Relaxed surfaces of Ba4SnRu3O12 (R-3m)

Miller indices refer to the conventional cell with roughly a = 5.8 Å, c = 28.8 Å. A slab's termination, or an adsorbate's site, needn't be the most stable one. Unless it was free, the lattice is the bulk crystal's, which may come from another functional.

A (10-11) slab (16 Ba, 48 O, 12 Ru and 4 Sn atoms, net moment 2 μB), relaxed in r2SCAN with the first 34 atoms held:
80
Lattice="10.1805 0 0 3.2971 11.1083 0 0 0 25.681" pbc="T T F"
O 8.467 1.913 9.665
O 9.35 4.886 9.665
O 10.116 7.467 9.665
O 10.998 10.44 9.665
O 1.904 5.478 10.143
O 3.553 11.032 10.143
Ba 0.955 2.738 10.17
Ba 2.603 8.293 10.17
O 3.028 0.617 10.565
O 3.849 3.385 10.565
O 4.677 6.172 10.565
O 5.498 8.939 10.565
O 5.765 1.31 10.875
O 7.414 6.865 10.875
Ba 6.754 4.039 10.963
Ba 8.402 9.593 10.963
Sn 3.291 5.067 11.593
Sn 4.939 10.621 11.593
Ba 8.359 0.541 12.223
Ba 10.008 6.095 12.223
O 9.348 3.269 12.311
O 10.996 8.823 12.311
O 1.083 1.195 12.621
O 1.904 3.962 12.621
O 2.732 6.749 12.621
O 3.553 9.516 12.621
Ba 3.978 1.841 13.016
O 4.677 4.655 13.043
Ba 5.626 7.395 13.016
O 6.325 10.209 13.043
O 6.646 2.667 13.521
O 7.412 5.248 13.521
O 8.294 8.221 13.521
O 9.06 10.802 13.521
Sn 3.329 8.078 6.656
O 9.367 6.274 7.342
O 7.692 0.753 7.357
Ba 8.721 3.439 7.416
Ba 10.025 9.109 7.536
O 10.407 1.377 7.745
O 12.108 7 7.702
O 12.89 9.733 7.69
O 11.276 4.273 7.754
Ba 5.541 10.635 8.149
O 3.093 2.107 8.227
Ba 3.81 4.713 8.157
O 4.662 7.688 8.174
O 4.992 0.057 8.614
Ru 9.147 0.339 8.606
O 6.689 5.693 8.606
Ru 10.789 5.834 8.6
O 7.437 8.276 8.595
O 5.829 2.712 8.65
Ru 6.743 1.014 9.108
Ru 8.401 6.573 9.092
Ru 4.34 1.71 9.521
Ru 6.004 7.294 9.534
Ru 10.745 2.854 13.665
Ru 12.408 8.407 13.661
Ru 8.44 3.546 14.056
Ru 10.023 9.111 14.091
O 9.353 1.838 14.6
Ru 5.919 4.307 14.56
O 10.15 4.461 14.583
O 10.915 7.388 14.559
Ru 7.602 9.807 14.584
O 11.714 10.084 14.565
O 1.956 2.449 14.987
Ba 2.692 5.429 15.028
O 3.45 8.041 14.99
Ba 4.304 10.617 15.017
O 5.451 5.855 15.42
O 6.337 8.758 15.415
O 3.842 0.388 15.486
O 4.664 3.122 15.499
Ba 6.74 1.019 15.615
O 7.421 3.882 15.725
Ba 8.061 6.684 15.743
O 9.014 9.396 15.842
Sn 3.235 2.056 16.525

A (10-11) slab (16 Ba, 48 O, 12 Ru and 4 Sn atoms, net moment 2 μB), relaxed in r2SCAN with the first 23 atoms held:
80
Lattice="10.1805 0 0 3.2971 11.1083 0 0 0 25.681" pbc="T T F"
Sn 3.329 8.078 6.656
O 9.367 6.274 7.343
O 7.692 0.753 7.358
Ba 8.721 3.439 7.416
Ba 10.025 9.109 7.537
O 10.407 1.377 7.745
O 12.108 7 7.702
O 12.89 9.733 7.69
O 11.276 4.273 7.754
Ba 5.541 10.635 8.15
O 3.093 2.107 8.227
Ba 3.81 4.713 8.158
O 4.662 7.688 8.174
O 4.992 0.057 8.614
Ru 9.147 0.339 8.606
O 6.689 5.693 8.606
Ru 10.789 5.834 8.6
O 7.437 8.276 8.595
O 5.829 2.712 8.65
Ru 6.743 1.014 9.108
Ru 8.401 6.573 9.093
Ru 4.34 1.71 9.521
Ru 6.004 7.294 9.534
O 8.479 1.937 9.635
O 9.34 4.859 9.627
O 10.046 7.522 9.663
O 10.908 10.427 9.662
Ba 0.994 2.724 10.139
O 1.933 5.481 10.132
O 3.577 10.998 10.125
Ba 2.584 8.297 10.194
O 3.029 0.622 10.568
O 3.889 3.382 10.557
O 4.701 6.157 10.553
O 5.516 8.936 10.559
O 5.838 1.295 10.893
O 7.424 6.854 10.876
Ba 6.779 4.032 11.006
Ba 8.433 9.579 11.021
Sn 3.3 5.06 11.592
Sn 4.948 10.615 11.601
Ba 8.35 0.532 12.161
Ba 10.017 6.105 12.221
O 9.392 3.282 12.339
O 10.917 8.846 12.298
O 1.095 1.176 12.643
O 1.939 3.932 12.632
O 2.7 6.736 12.618
O 3.549 9.507 12.611
Ba 4.019 1.828 12.993
O 4.665 4.644 13.066
Ba 5.585 7.41 13.079
O 6.331 10.218 13.07
O 6.768 2.657 13.579
O 7.472 5.199 13.616
O 8.322 8.207 13.595
Ru 12.397 8.406 13.648
O 9.151 10.795 13.566
Ru 10.794 2.842 13.678
Ru 8.508 3.536 14.118
Ru 10.045 9.105 14.127
O 9.426 1.824 14.643
Ru 5.963 4.285 14.598
O 10.232 4.447 14.621
O 10.939 7.376 14.567
Ru 7.633 9.81 14.622
O 11.752 10.076 14.563
O 3.469 8.031 14.946
O 2.011 2.426 14.975
Ba 2.718 5.405 15.03
Ba 4.31 10.636 15.015
O 5.471 5.836 15.444
O 6.356 8.769 15.444
O 3.882 0.387 15.505
O 4.701 3.086 15.514
Ba 6.796 1.018 15.652
O 7.459 3.858 15.778
Ba 8.063 6.682 15.795
O 9.044 9.398 15.883
Sn 3.269 2.046 16.539

A (10-11) slab with H added as an adsorbate (16 Ba, 1 H, 48 O, 12 Ru and 4 Sn atoms, net moment 3 μB), relaxed in r2SCAN with the first 23 atoms held:
81
Lattice="10.1805 0 0 3.2971 11.1083 0 0 0 25.681" pbc="T T F"
Sn 3.329 8.078 6.656
O 9.367 6.274 7.343
O 7.692 0.753 7.358
Ba 8.721 3.439 7.416
Ba 10.025 9.109 7.537
O 10.407 1.377 7.745
O 12.108 7 7.702
O 12.89 9.733 7.69
O 11.276 4.273 7.754
Ba 5.541 10.635 8.15
O 3.093 2.107 8.227
Ba 3.81 4.713 8.158
O 4.662 7.688 8.174
O 4.992 0.057 8.614
Ru 9.147 0.339 8.606
O 6.689 5.693 8.606
Ru 10.789 5.834 8.6
O 7.437 8.276 8.595
O 5.829 2.712 8.65
Ru 6.743 1.014 9.108
Ru 8.401 6.573 9.093
Ru 4.34 1.71 9.521
Ru 6.004 7.294 9.534
O 8.477 1.937 9.635
O 9.339 4.859 9.627
O 10.046 7.523 9.668
O 10.905 10.427 9.668
Ba 0.995 2.723 10.143
O 1.916 5.502 10.165
Ba 2.6 8.293 10.226
O 3.55 10.984 10.152
O 3.007 0.635 10.546
O 3.871 3.387 10.539
O 4.687 6.165 10.542
O 5.523 8.947 10.534
O 5.836 1.295 10.897
O 7.424 6.85 10.877
Ba 6.783 4.012 11.002
Ba 8.433 9.592 11.014
Sn 3.3 5.056 11.605
Sn 4.949 10.614 11.605
Ba 8.345 0.529 12.181
Ba 10.022 6.097 12.231
O 9.376 3.27 12.345
O 11.011 8.82 12.334
O 1.081 1.175 12.646
O 1.937 3.914 12.64
O 2.794 6.69 12.727
O 3.693 9.461 12.716
Ba 5.669 7.381 12.946
Ba 4.023 1.825 12.988
O 4.71 4.589 13.008
O 6.409 10.263 12.993
O 8.298 8.186 13.549
O 6.757 2.653 13.597
O 7.468 5.192 13.597
O 9.169 10.793 13.558
Ru 10.779 2.835 13.68
Ru 12.405 8.397 13.681
Ru 8.495 3.535 14.124
Ru 10.043 9.08 14.118
O 9.405 1.815 14.642
Ru 5.947 4.295 14.579
O 10.22 4.451 14.614
O 10.913 7.393 14.596
Ru 7.629 9.803 14.56
O 11.761 10.034 14.597
O 1.985 2.405 14.992
Ba 4.294 10.685 15.007
Ba 2.664 5.329 15.053
H 4.357 7.769 15.33
O 3.408 7.974 15.317
O 6.296 8.76 15.35
O 5.431 5.883 15.362
O 3.902 0.388 15.476
O 4.665 3.128 15.502
Ba 6.786 0.99 15.654
O 7.433 3.88 15.774
Ba 8.051 6.71 15.766
O 9.032 9.38 15.845
Sn 3.279 2.022 16.533

A (10-11) slab with H added as an adsorbate (16 Ba, 1 H, 48 O, 12 Ru and 4 Sn atoms, net moment 3 μB), relaxed in r2SCAN with the first 23 atoms held:
81
Lattice="10.1805 0 0 3.2971 11.1083 0 0 0 25.681" pbc="T T F"
Sn 3.329 8.078 6.656
O 9.367 6.274 7.343
O 7.692 0.753 7.358
Ba 8.721 3.439 7.416
Ba 10.025 9.109 7.537
O 10.407 1.377 7.745
O 12.108 7 7.702
O 12.89 9.733 7.69
O 11.276 4.273 7.754
Ba 5.541 10.635 8.15
O 3.093 2.107 8.227
Ba 3.81 4.713 8.158
O 4.662 7.688 8.174
O 4.992 0.057 8.614
Ru 9.147 0.339 8.606
O 6.689 5.693 8.606
Ru 10.789 5.834 8.6
O 7.437 8.276 8.595
O 5.829 2.712 8.65
Ru 6.743 1.014 9.108
Ru 8.401 6.573 9.093
Ru 4.34 1.71 9.521
Ru 6.004 7.294 9.534
O 8.476 1.939 9.631
O 9.338 4.859 9.624
O 10.049 7.521 9.665
O 10.909 10.428 9.663
Ba 1.004 2.732 10.15
O 1.914 5.464 10.153
Ba 2.592 8.291 10.199
O 3.562 11.037 10.177
O 3.888 3.38 10.537
O 4.675 6.174 10.522
O 5.501 8.947 10.532
O 3.018 0.634 10.566
O 5.839 1.288 10.896
O 7.421 6.856 10.88
Ba 6.794 4.038 11.011
Ba 8.444 9.562 11.017
Sn 3.308 5.049 11.595
Sn 4.962 10.614 11.616
Ba 8.365 0.527 12.153
Ba 10.024 6.086 12.233
O 9.444 3.299 12.328
O 10.93 8.84 12.306
O 2.699 6.731 12.618
O 3.567 9.5 12.627
O 2.055 3.889 12.73
O 1.231 1.158 12.789
Ba 4.103 1.815 12.952
O 4.759 4.682 12.972
O 6.385 10.156 13.016
Ba 5.601 7.39 13.067
O 6.769 2.632 13.568
O 7.536 5.182 13.628
O 8.342 8.197 13.604
O 9.178 10.789 13.568
Ru 10.789 2.823 13.696
Ru 12.408 8.39 13.655
Ru 8.523 3.508 14.136
Ru 10.063 9.103 14.136
Ru 5.985 4.277 14.565
O 10.946 7.372 14.579
Ru 7.643 9.802 14.598
O 11.777 10.064 14.577
O 9.374 1.783 14.701
O 10.256 4.415 14.673
O 3.48 8.002 14.948
Ba 2.755 5.369 15.014
Ba 4.336 10.577 15.047
O 3.756 0.4 15.398
O 4.529 3.149 15.385
O 5.511 5.827 15.417
O 6.378 8.759 15.439
Ba 6.964 0.986 15.62
O 1.76 2.417 15.557
O 7.473 3.821 15.789
Ba 8.09 6.659 15.785
O 9.053 9.443 15.881
H 0.992 2.633 16.103
Sn 3.546 1.956 16.679

A (10-11) slab with H added as an adsorbate (16 Ba, 1 H, 48 O, 12 Ru and 4 Sn atoms, net moment 1 μB), relaxed in r2SCAN with the first 23 atoms held:
81
Lattice="10.1805 0 0 3.2971 11.1083 0 0 0 25.681" pbc="T T F"
Sn 3.329 8.078 6.656
O 9.367 6.274 7.343
O 7.692 0.753 7.358
Ba 8.721 3.439 7.416
Ba 10.025 9.109 7.537
O 10.407 1.377 7.745
O 12.108 7 7.702
O 12.89 9.733 7.69
O 11.276 4.273 7.754
Ba 5.541 10.635 8.15
O 3.093 2.107 8.227
Ba 3.81 4.713 8.158
O 4.662 7.688 8.174
O 4.992 0.057 8.614
Ru 9.147 0.339 8.606
O 6.689 5.693 8.606
Ru 10.789 5.834 8.6
O 7.437 8.276 8.595
O 5.829 2.712 8.65
Ru 6.743 1.014 9.108
Ru 8.401 6.573 9.093
Ru 4.34 1.71 9.521
Ru 6.004 7.294 9.534
O 8.48 1.938 9.633
O 9.342 4.859 9.629
O 10.045 7.524 9.664
O 10.911 10.427 9.672
O 1.939 5.502 10.127
O 3.604 11.024 10.095
Ba 0.994 2.727 10.158
Ba 2.577 8.31 10.199
O 3.069 0.57 10.58
O 3.844 3.364 10.574
O 4.729 6.115 10.551
O 5.479 8.909 10.576
O 5.842 1.306 10.895
O 7.43 6.859 10.877
Ba 6.785 4.023 10.985
Ba 8.44 9.581 11.046
Sn 3.299 5.073 11.596
Sn 4.932 10.617 11.603
Ba 8.34 0.55 12.156
Ba 10.041 6.105 12.212
O 9.355 3.273 12.327
O 10.868 8.814 12.342
O 3.403 9.638 12.542
O 1.163 1.222 12.622
O 2.778 6.792 12.603
O 1.882 4.078 12.667
Ba 3.989 1.796 12.993
Ba 5.636 7.38 13
O 4.671 4.593 13.07
O 6.183 10.107 13.137
O 6.802 2.652 13.58
O 7.436 5.186 13.614
O 9.046 10.794 13.57
Ru 10.771 2.881 13.666
O 8.268 8.149 13.661
Ru 12.426 8.447 13.677
Ru 8.499 3.534 14.123
Ru 10.018 9.081 14.138
O 9.391 1.82 14.627
Ru 5.94 4.268 14.607
O 11.038 7.378 14.623
Ru 7.617 9.783 14.62
O 11.737 10.07 14.599
O 10.099 4.51 14.663
O 3.635 8.146 14.883
O 2.017 2.54 14.971
Ba 2.677 5.427 15.01
Ba 4.241 10.813 14.96
O 5.427 5.81 15.443
O 3.759 0.333 15.528
O 4.738 3.013 15.49
H 5.531 8.284 15.579
Ba 6.758 0.958 15.653
O 7.419 3.832 15.792
Ba 8.216 6.592 15.804
O 6.412 8.621 15.814
O 9.135 9.336 15.854
Sn 3.249 2.045 16.533

A (10-11) slab with H added as an adsorbate (16 Ba, 1 H, 48 O, 12 Ru and 4 Sn atoms, net moment 1 μB), relaxed in r2SCAN with the first 23 atoms held:
81
Lattice="10.1805 0 0 3.2971 11.1083 0 0 0 25.681" pbc="T T F"
Sn 3.329 8.078 6.656
O 9.367 6.274 7.343
O 7.692 0.753 7.358
Ba 8.721 3.439 7.416
Ba 10.025 9.109 7.537
O 10.407 1.377 7.745
O 12.108 7 7.702
O 12.89 9.733 7.69
O 11.276 4.273 7.754
Ba 5.541 10.635 8.15
O 3.093 2.107 8.227
Ba 3.81 4.713 8.158
O 4.662 7.688 8.174
O 4.992 0.057 8.614
Ru 9.147 0.339 8.606
O 6.689 5.693 8.606
Ru 10.789 5.834 8.6
O 7.437 8.276 8.595
O 5.829 2.712 8.65
Ru 6.743 1.014 9.108
Ru 8.401 6.573 9.093
Ru 4.34 1.71 9.521
Ru 6.004 7.294 9.534
O 8.478 1.938 9.632
O 9.342 4.857 9.627
O 10.048 7.521 9.662
O 10.908 10.427 9.658
Ba 0.99 2.726 10.141
O 1.946 5.479 10.12
O 3.578 10.999 10.128
Ba 2.586 8.299 10.194
O 3.027 0.62 10.573
O 3.891 3.376 10.573
O 4.711 6.15 10.56
O 5.511 8.928 10.567
O 5.835 1.295 10.892
O 7.425 6.853 10.872
Ba 6.787 4.037 11.005
Ba 8.429 9.579 11.022
Sn 3.306 5.062 11.598
Sn 4.944 10.609 11.602
Ba 8.349 0.538 12.171
Ba 10.034 6.093 12.169
O 9.352 3.28 12.348
O 10.916 8.862 12.292
O 1.092 1.183 12.648
O 1.889 3.972 12.613
O 2.666 6.749 12.592
O 3.542 9.509 12.617
Ba 4.001 1.829 13.001
O 4.61 4.689 13.134
Ba 5.592 7.379 13.112
O 6.316 10.216 13.073
O 6.747 2.613 13.55
O 7.414 5.26 13.613
O 8.317 8.22 13.564
Ru 12.391 8.408 13.645
O 9.147 10.802 13.571
Ru 10.779 2.836 13.67
Ru 8.42 3.55 14.13
Ru 10.042 9.122 14.115
O 9.389 1.818 14.61
Ru 6.025 4.191 14.586
O 10.14 4.474 14.588
O 10.911 7.378 14.56
Ru 7.619 9.8 14.619
O 11.763 10.074 14.573
O 3.461 8.003 14.935
O 1.989 2.483 15.006
Ba 2.658 5.361 14.98
Ba 4.295 10.63 15.019
O 6.374 8.733 15.439
O 3.82 0.37 15.489
O 4.722 3.066 15.564
Ba 6.796 1.011 15.679
O 5.447 5.82 15.657
Ba 8.312 6.659 15.689
O 7.465 3.767 15.851
O 9.051 9.419 15.875
Sn 3.264 2.038 16.55
H 5.441 5.541 16.579

A (10-11) slab with H added as an adsorbate (16 Ba, 1 H, 48 O, 12 Ru and 4 Sn atoms, net moment 3 μB), relaxed in r2SCAN with the first 23 atoms held:
81
Lattice="10.1805 0 0 3.2971 11.1083 0 0 0 25.681" pbc="T T F"
Sn 3.329 8.078 6.656
O 9.367 6.274 7.343
O 7.692 0.753 7.358
Ba 8.721 3.439 7.416
Ba 10.025 9.109 7.537
O 10.407 1.377 7.745
O 12.108 7 7.702
O 12.89 9.733 7.69
O 11.276 4.273 7.754
Ba 5.541 10.635 8.15
O 3.093 2.107 8.227
Ba 3.81 4.713 8.158
O 4.662 7.688 8.174
O 4.992 0.057 8.614
Ru 9.147 0.339 8.606
O 6.689 5.693 8.606
Ru 10.789 5.834 8.6
O 7.437 8.276 8.595
O 5.829 2.712 8.65
Ru 6.743 1.014 9.108
Ru 8.401 6.573 9.093
Ru 4.34 1.71 9.521
Ru 6.004 7.294 9.534
O 8.48 1.938 9.632
O 9.343 4.86 9.629
O 10.044 7.525 9.666
O 10.91 10.428 9.673
O 1.938 5.508 10.13
O 3.603 11.023 10.097
Ba 0.992 2.728 10.159
Ba 2.581 8.309 10.196
O 4.727 6.116 10.549
O 3.068 0.571 10.578
O 3.841 3.364 10.572
O 5.48 8.911 10.572
O 5.841 1.302 10.896
O 7.43 6.859 10.876
Ba 6.783 4.023 10.988
Ba 8.435 9.577 11.045
Sn 3.299 5.075 11.595
Sn 4.933 10.619 11.601
Ba 8.345 0.551 12.158
Ba 10.039 6.11 12.211
O 9.355 3.274 12.326
O 10.891 8.815 12.35
O 3.414 9.629 12.543
O 1.159 1.223 12.624
O 2.794 6.798 12.612
O 1.881 4.087 12.666
Ba 3.982 1.798 12.997
Ba 5.629 7.381 13.005
O 4.673 4.584 13.064
O 6.186 10.113 13.13
O 6.806 2.644 13.58
O 7.426 5.182 13.607
O 8.265 8.157 13.642
O 9.024 10.788 13.596
Ru 10.771 2.89 13.665
Ru 12.422 8.458 13.671
Ru 8.498 3.535 14.123
Ru 10.01 9.087 14.138
O 9.395 1.825 14.629
Ru 5.937 4.26 14.605
O 11.036 7.383 14.592
Ru 7.609 9.79 14.618
O 11.746 10.085 14.571
O 10.093 4.52 14.658
O 3.633 8.154 14.884
O 2.017 2.562 14.968
Ba 2.685 5.437 15.012
Ba 4.244 10.831 14.957
O 5.413 5.792 15.447
O 4.749 3.003 15.487
O 3.73 0.341 15.55
H 5.464 8.351 15.575
Ba 6.752 0.96 15.668
O 7.417 3.831 15.791
Ba 8.194 6.604 15.784
O 6.393 8.585 15.755
O 9.118 9.398 15.854
Sn 3.244 2.057 16.537

A (10-11) slab (16 Ba, 48 O, 12 Ru and 4 Sn atoms, net moment 2 μB), relaxed in r2SCAN with the first 23 atoms held:
80
Lattice="10.1805 0 0 3.2971 11.1083 0 0 0 25.681" pbc="T T F"
Sn 3.329 8.078 6.656
O 9.367 6.274 7.343
O 7.692 0.753 7.358
Ba 8.721 3.439 7.416
Ba 10.025 9.109 7.537
O 10.407 1.377 7.745
O 12.108 7 7.702
O 12.89 9.733 7.69
O 11.276 4.273 7.754
Ba 5.541 10.635 8.15
O 3.093 2.107 8.227
Ba 3.81 4.713 8.158
O 4.662 7.688 8.174
O 4.992 0.057 8.614
Ru 9.147 0.339 8.606
O 6.689 5.693 8.606
Ru 10.789 5.834 8.6
O 7.437 8.276 8.595
O 5.829 2.712 8.65
Ru 6.743 1.014 9.108
Ru 8.401 6.573 9.093
Ru 4.34 1.71 9.521
Ru 6.004 7.294 9.534
O 8.477 1.939 9.631
O 9.34 4.858 9.627
O 10.047 7.522 9.661
O 10.908 10.427 9.662
Ba 0.992 2.73 10.14
O 1.937 5.485 10.138
O 3.577 11.015 10.14
Ba 2.587 8.297 10.2
O 4.707 6.144 10.543
O 3.031 0.613 10.566
O 3.866 3.371 10.559
O 5.499 8.93 10.553
O 5.835 1.295 10.892
O 7.423 6.859 10.873
Ba 6.788 4.036 10.991
Ba 8.438 9.575 11.024
Sn 3.313 5.057 11.598
Sn 4.952 10.611 11.604
Ba 8.35 0.535 12.17
Ba 10.022 6.101 12.217
O 10.924 8.839 12.306
O 9.393 3.258 12.35
O 1.907 3.982 12.648
O 2.736 6.744 12.623
O 3.547 9.528 12.622
O 1.144 1.192 12.676
Ba 4.038 1.816 12.993
O 4.692 4.605 13.05
Ba 5.602 7.389 13.082
O 6.339 10.194 13.056
O 6.813 2.58 13.537
O 7.477 5.257 13.586
O 8.331 8.205 13.596
O 9.15 10.787 13.578
Ru 10.812 2.834 13.681
Ru 12.407 8.407 13.656
Ru 8.438 3.546 14.134
Ru 10.05 9.099 14.135
O 9.412 1.828 14.634
Ru 6.039 4.253 14.591
O 10.124 4.454 14.599
O 10.954 7.371 14.57
Ru 7.626 9.795 14.619
O 11.759 10.071 14.576
O 1.996 2.522 15.039
Ba 2.761 5.403 15.028
O 3.481 8.03 14.952
Ba 4.32 10.619 15.035
O 5.502 5.793 15.438
O 6.359 8.743 15.439
O 3.796 0.363 15.485
O 4.781 3.008 15.465
Ba 6.827 0.978 15.675
Ba 8.084 6.657 15.798
O 7.463 3.846 15.864
O 9.042 9.411 15.887
Sn 3.319 2.053 16.537
